Relaxed point defects in ZnSiN2 (Pna21)

Each is one defect in a periodic cell, named by the atoms that it adds and removes. Nearby atoms may have rearranged, and its site needn't be the most stable one. Unless it was free, the lattice is the bulk crystal's, which may come from another functional.

C in place of one N atom (CN31Si16Zn16, charge +3), loosely relaxed in r2SCAN:
64
Lattice="-5.2347 -6.2536 5.0218 5.2347 -6.2536 5.0218 -5.2347 6.2536 5.0218" pbc="T T T"
N 0.736 -1.465 1.962
Si -0.691 -0.762 2.782
N -2.917 -2.515 4.268
N -0.393 -0.632 4.417
N -3.102 -5.306 4.474
N 2.07 -5.3 4.556
N -0.545 -4.061 4.557
N -3.201 0.97 4.555
Zn -4.818 3.847 4.771
Si -4.742 -5.531 4.881
Si 0.408 -5.475 5.032
Si -2.232 -3.903 5.021
Si 3.013 -3.927 5.031
Zn -4.803 -2.357 5.035
Zn 0.456 -2.367 5.038
Si -4.859 0.779 5.032
Si -2.266 2.355 5.03
Zn -2.316 -0.775 5.113
C -4.712 -6.405 6.627
N 0.307 -5.622 6.763
N -2.364 -3.759 6.761
N 2.911 -3.736 6.764
N -4.934 0.606 6.763
N -2.394 2.553 6.759
N -1.959 -7.149 7.034
N 0.523 -8.474 7.076
N 3.044 -7.211 7.087
N -4.675 -2.179 7.057
N 0.552 -2.175 7.061
N -7.281 -0.952 7.05
N -2.091 -0.952 7.089
Si -2.867 -8.511 7.529
Si -0.317 -7.027 7.548
Zn -0.437 -3.907 7.512
Si -5.609 -0.787 7.542
Si -0.419 -0.781 7.504
Si 2.165 -8.638 7.57
Zn -2.817 -5.455 7.62
Zn 2.13 -5.415 7.555
Zn -5.775 -3.7 7.637
Si -3.017 -2.346 7.562
Zn -3.068 0.799 7.558
Zn -5.875 2.076 7.618
N -2.904 -8.761 9.238
N -0.308 -0.646 9.242
N -0.279 -6.873 9.281
N -8.132 -2.489 9.266
N -2.922 -2.513 9.288
N -5.495 -0.612 9.268
N -3.214 -5.316 9.573
N -5.821 -4.081 9.577
N -0.588 -4.087 9.583
N -0.519 -10.388 9.672
Zn -7.359 -0.773 10.017
Zn -2.194 -0.776 10.044
Zn -2.161 -7.041 10.054
Si -4.883 -5.457 10.09
Si -2.261 -3.9 10.055
Zn -4.798 -2.337 10.07
N -4.97 -5.614 11.812
N -2.339 -3.738 11.787
Si -3.008 -8.577 12.547
Zn -3.075 -5.509 12.501
Zn -5.704 -3.916 12.589

C in place of one N atom (CN31Si16Zn16, charge +2, atomic moments summing to 0.7 μB), loosely relaxed in r2SCAN:
64
Lattice="-5.2347 -6.2536 5.0218 5.2347 -6.2536 5.0218 -5.2347 6.2536 5.0218" pbc="T T T"
N 0.715 -1.543 1.859
N -2.157 -0.947 2.07
Si -0.62 -0.774 2.743
N -2.915 -2.518 4.266
N -0.369 -0.646 4.397
N -3.121 -5.308 4.477
N 2.067 -5.299 4.554
N -0.551 -4.074 4.552
N -3.195 0.967 4.56
Si -4.77 -5.555 4.915
Zn -4.816 3.888 4.939
Si 0.406 -5.479 5.036
Si -2.238 -3.911 5.025
Si 3.01 -3.918 5.024
Zn -4.805 -2.364 5.028
Zn 0.455 -2.377 5.037
Si -4.858 0.781 5.031
Si -2.269 2.362 5.032
Zn -2.286 -0.779 5.093
C -4.665 -6.274 6.668
N 0.313 -5.619 6.766
N -2.347 -3.754 6.764
N 2.916 -3.736 6.762
N -4.935 0.598 6.764
N -2.407 2.569 6.761
N -1.965 -7.145 7.043
N 0.553 -2.181 7.045
N 0.534 -8.462 7.077
N -4.676 -2.189 7.058
N -7.284 -0.955 7.051
N -2.09 -0.952 7.077
Si -2.926 -8.481 7.522
Si -0.328 -7.02 7.548
Zn -0.434 -3.904 7.539
Si -5.614 -0.796 7.542
Si -0.414 -0.793 7.506
Si 2.182 -8.624 7.567
Zn -2.924 -5.454 7.591
Zn 2.144 -5.424 7.555
Zn -5.76 -3.743 7.627
Si -3.01 -2.348 7.555
Zn -3.062 0.803 7.552
Zn -5.871 2.079 7.613
N -2.91 -8.757 9.239
N -0.313 -0.653 9.223
N -0.276 -6.873 9.282
N -8.14 -2.494 9.263
N -2.921 -2.515 9.285
N -5.498 -0.617 9.269
N -3.207 -5.311 9.584
N -5.821 -4.088 9.581
N -0.576 -4.078 9.592
N -0.529 -10.387 9.656
Zn -2.166 -7.037 10.048
Zn -7.372 -0.773 10.024
Zn -2.181 -0.778 10.042
Si -4.877 -5.466 10.087
Si -2.253 -3.903 10.052
Zn -4.798 -2.343 10.07
N -4.976 -5.619 11.808
N -2.337 -3.732 11.786
Zn -3.085 -5.505 12.51
Si -3.015 -8.583 12.553
Zn -5.715 -3.911 12.588

C in place of one N atom (CN31Si16Zn16, charge +1, atomic moments summing to 1.3 μB), loosely relaxed in r2SCAN:
64
Lattice="-5.2347 -6.2536 5.0218 5.2347 -6.2536 5.0218 -5.2347 6.2536 5.0218" pbc="T T T"
N 0.569 -2.171 2.037
N -2.049 -0.948 2.046
Si -0.379 -0.785 2.525
N -2.901 -2.513 4.264
N -0.287 -0.614 4.256
N -0.552 -4.079 4.542
N -3.179 -5.298 4.559
N 2.061 -5.305 4.552
N -3.175 0.953 4.554
Zn -4.809 -2.371 4.942
Si -4.843 -5.477 5.035
Si 0.393 -5.464 5.032
Si -2.218 -3.917 5.03
Si 2.991 -3.903 5.024
Zn 0.438 -2.343 5.028
Zn -2.174 -0.775 5.025
Si -4.846 0.78 5.022
Si -2.241 2.352 5.033
Zn -4.801 3.905 5.026
N -4.936 -5.637 6.769
N 0.307 -5.643 6.764
N -2.276 -3.774 6.765
N 2.904 -3.725 6.764
N -4.947 0.614 6.76
N -2.329 2.507 6.766
N 0.569 -8.429 7.062
N -2.049 -7.207 7.065
C -4.685 -2.176 7.077
N 0.55 -2.179 7.064
N -7.365 -0.91 7.064
N -2.042 -0.947 7.059
Si -2.995 -8.599 7.541
Si 2.242 -8.595 7.542
Si -0.378 -7.036 7.535
Zn -3.043 -5.48 7.543
Zn 2.183 -5.48 7.539
Zn -0.407 -3.92 7.545
Si -2.898 -2.377 7.55
Si -0.374 -0.774 7.543
Zn -3.051 0.773 7.537
Zn -5.668 2.366 7.54
Zn -5.729 -3.971 7.552
Si -5.727 -0.711 7.55
N -2.905 -8.761 9.275
N -0.289 -6.876 9.28
N -8.142 -2.506 9.276
N -2.883 -2.513 9.283
N -5.543 -0.603 9.275
N -0.286 -0.612 9.278
N -0.562 -10.334 9.578
N -3.181 -5.297 9.574
N -5.794 -4.069 9.567
N -0.558 -4.083 9.581
Zn -2.193 -7.027 10.04
Zn -4.785 -2.338 10.037
Si -4.848 -5.473 10.051
Si -2.227 -3.92 10.064
Zn -7.432 -0.781 10.062
Zn -2.172 -0.774 10.055
N -4.958 -5.627 11.783
N -2.319 -3.741 11.795
Zn -5.675 -3.901 12.541
Si -3.023 -8.583 12.569
Zn -3.089 -5.439 12.567

C in place of one N atom (CN31Si16Zn16, atomic moments summing to 0.6 μB), loosely relaxed in r2SCAN:
64
Lattice="-5.2347 -6.2536 5.0218 5.2347 -6.2536 5.0218 -5.2347 6.2536 5.0218" pbc="T T T"
N 0.566 -2.174 2.039
N -2.052 -0.953 2.047
Si -0.38 -0.785 2.518
N -2.914 -2.512 4.263
N -0.286 -0.612 4.25
N 2.045 -5.309 4.55
N -3.184 -5.291 4.564
N -0.558 -4.071 4.555
N -3.177 0.95 4.555
Si -4.855 -5.478 5.024
Si 0.377 -5.465 5.043
Si -2.227 -3.905 5.041
Si 2.986 -3.915 5.019
Zn -4.831 -2.401 5.019
Zn 0.437 -2.342 5.028
Zn -2.179 -0.781 5.026
Si -4.849 0.776 5.034
Si -2.236 2.349 5.023
Zn -4.797 3.901 5.023
N -4.943 -5.648 6.757
N 0.3 -5.64 6.777
N -2.274 -3.756 6.776
N 2.889 -3.74 6.753
N -4.949 0.632 6.769
N -2.33 2.511 6.757
N 0.565 -8.429 7.058
N -2.052 -7.206 7.072
C -4.68 -2.178 7.066
N 0.565 -2.171 7.061
N -7.332 -0.914 7.078
N -2.027 -0.941 7.058
Si -2.998 -8.599 7.539
Si 2.234 -8.599 7.545
Si -0.379 -7.038 7.546
Zn -3.049 -5.466 7.534
Zn 2.184 -5.476 7.539
Zn -5.691 -3.926 7.493
Zn -0.413 -3.908 7.546
Si -0.366 -0.773 7.535
Zn -3.053 0.771 7.532
Zn -5.67 2.36 7.543
Si -2.935 -2.349 7.553
Si -5.663 -0.735 7.567
N -2.909 -8.765 9.273
N -0.286 -6.883 9.287
N -8.141 -2.51 9.271
N -2.88 -2.51 9.292
N -5.556 -0.596 9.303
N -0.281 -0.623 9.272
N -0.586 -10.36 9.545
N -3.177 -5.297 9.572
N -5.794 -4.07 9.555
N -0.557 -4.086 9.579
Si -4.848 -5.467 10.043
Zn -4.788 -2.334 10.022
Zn -2.183 -7.033 10.056
Si -2.226 -3.914 10.062
Zn -7.431 -0.776 10.06
Zn -2.173 -0.772 10.052
N -4.944 -5.627 11.776
N -2.323 -3.741 11.795
Zn -5.676 -3.904 12.537
Si -3.003 -8.588 12.559
Zn -3.072 -5.45 12.571

C in place of one N atom (CN79Si40Zn40, charge -1), relaxed in r2SCAN:
160
Lattice="0 12.5073 0 5.2347 6.2536 -10.0435 -10.4694 6.2536 -5.0218" pbc="T T T"
N -4.95 13.11 -13.328
N -2.263 15.007 -13.318
N -4.971 19.411 -13.317
N -2.329 21.268 -13.323
N -2.052 11.557 -13.024
C -4.695 16.544 -13.045
N -2.018 17.812 -13.021
N -4.67 22.836 -13.021
Zn -3.061 13.309 -12.562
Zn -5.648 14.885 -12.559
Si -2.997 16.409 -12.555
Si -5.629 17.969 -12.552
Zn -3.07 19.511 -12.565
Zn -0.442 21.104 -12.554
Si -2.997 10.161 -12.549
Si -5.614 11.725 -12.549
Si -0.38 11.722 -12.549
Zn -0.415 14.853 -12.547
Si -0.364 17.982 -12.548
Zn -5.679 21.115 -12.548
N -2.904 9.998 -10.812
N 2.326 9.997 -10.817
N -5.523 11.888 -10.811
N -0.285 11.888 -10.813
N -2.867 16.254 -10.796
N 2.331 16.254 -10.814
N -0.277 18.144 -10.811
N -5.555 18.173 -10.795
N -0.568 8.428 -10.515
N -3.182 13.461 -10.513
N 2.054 13.458 -10.515
N -5.813 14.666 -10.491
N -0.554 14.678 -10.51
N -3.188 19.713 -10.516
N 2.048 19.71 -10.518
N -5.803 20.954 -10.508
Zn -2.18 11.735 -10.05
Zn -4.793 16.417 -10.108
Zn -2.178 17.985 -10.054
Si -2.242 8.595 -10.039
Si 2.999 8.597 -10.037
Zn -4.794 10.164 -10.041
Zn 0.443 10.155 -10.038
Zn -7.414 11.731 -10.04
Zn 3.069 11.724 -10.027
Si -4.858 13.291 -10.034
Si 0.384 13.286 -10.035
Si -7.474 14.848 -10.035
Si -2.229 14.854 -10.033
Si 2.997 14.854 -10.037
Zn 0.438 16.41 -10.045
Zn -7.42 17.984 -10.042
Zn 3.058 17.989 -10.041
Si 0.38 19.543 -10.036
Si -4.865 19.551 -10.036
Si -7.476 21.112 -10.036
N 0.284 6.869 -8.301
N -7.563 8.763 -8.304
N -2.329 8.763 -8.302
N 2.878 8.76 -8.309
N -4.941 13.12 -8.296
N 0.278 13.124 -8.301
N -7.571 15.015 -8.296
N -2.324 15.015 -8.295
N 2.896 15.024 -8.303
N -4.947 19.381 -8.297
N 3.179 5.305 -8.003
N -4.67 10.33 -8.002
N 0.553 10.328 -8.001
N -7.284 11.558 -8.007
N -2.056 11.556 -8.007
N 3.135 11.592 -7.994
N -4.671 16.584 -8.02
N 0.561 16.586 -8.005
N -7.29 17.81 -7.999
N -2.055 17.811 -8.006
Zn -3.06 7.031 -7.537
Zn 2.181 7.04 -7.531
Zn -5.675 8.603 -7.532
Zn -0.435 8.601 -7.53
Si -8.228 10.162 -7.524
Si -2.998 10.163 -7.528
Si 2.236 10.17 -7.531
Si -5.614 11.725 -7.521
Si -0.384 11.723 -7.527
Zn -8.292 13.281 -7.523
Zn -3.056 13.286 -7.535
Zn 2.168 13.295 -7.525
Zn -5.673 14.86 -7.543
Zn -0.438 14.855 -7.528
Si -8.233 16.416 -7.523
Si -3.003 16.417 -7.535
Si 2.234 16.422 -7.527
Si -5.613 17.975 -7.532
Si -0.384 17.979 -7.528
Zn -8.287 19.542 -7.523
N -0.292 5.636 -5.793
N -8.122 9.991 -5.805
N -2.905 9.996 -5.791
N 2.322 9.993 -5.79
N -5.526 11.89 -5.787
N -0.29 11.892 -5.79
N -2.911 16.249 -5.796
N -8.143 16.25 -5.787
N 2.321 16.255 -5.792
N -5.524 18.142 -5.793
N -8.417 7.207 -5.49
N -3.178 7.202 -5.498
N 2.048 7.201 -5.494
N -5.789 8.424 -5.502
N -0.566 8.428 -5.495
N -8.422 13.456 -5.489
N -3.181 13.456 -5.498
N 2.045 13.468 -5.49
N -5.802 14.681 -5.495
N -0.567 14.684 -5.493
Zn 0.436 3.905 -5.016
Zn -2.182 5.471 -5.025
Si -10.096 7.041 -5.015
Si -4.851 7.033 -5.019
Si 0.379 7.034 -5.016
Si -7.463 8.6 -5.008
Si -2.237 8.596 -5.016
Zn -10.026 10.165 -4.973
Zn -4.801 10.158 -5.021
Zn 0.44 10.156 -5.019
Zn -7.428 11.716 -4.999
Zn -2.179 11.729 -5.021
Si -10.1 13.29 -5.007
Si -4.854 13.289 -5.017
Si 0.379 13.292 -5.012
Si -7.476 14.847 -5.014
Si -2.241 14.851 -5.019
Zn -10.035 16.412 -5.013
Zn -4.801 16.412 -5.025
Zn -7.42 17.988 -5.017
N -4.931 6.859 -3.283
N 0.289 6.872 -3.284
N -2.326 8.763 -3.282
N -4.929 13.129 -3.281
N 0.291 13.123 -3.279
N -2.33 15.02 -3.286
N -4.672 4.073 -2.986
N 0.567 4.08 -2.986
N -2.053 5.299 -2.992
N -4.653 10.334 -2.985
N 0.565 10.33 -2.983
N -2.046 11.558 -2.985
Zn -0.438 2.352 -2.508
Si -2.998 3.909 -2.506
Si -0.38 5.473 -2.505
Zn -3.047 7.026 -2.504
Zn -0.437 8.599 -2.506
Si -2.989 10.165 -2.506
Si -0.376 11.724 -2.502
Zn -3.047 13.289 -2.504
N -0.298 5.652 -0.786
N -0.285 11.884 -0.77
N -0.58 2.157 -0.501
N -0.568 8.438 -0.476
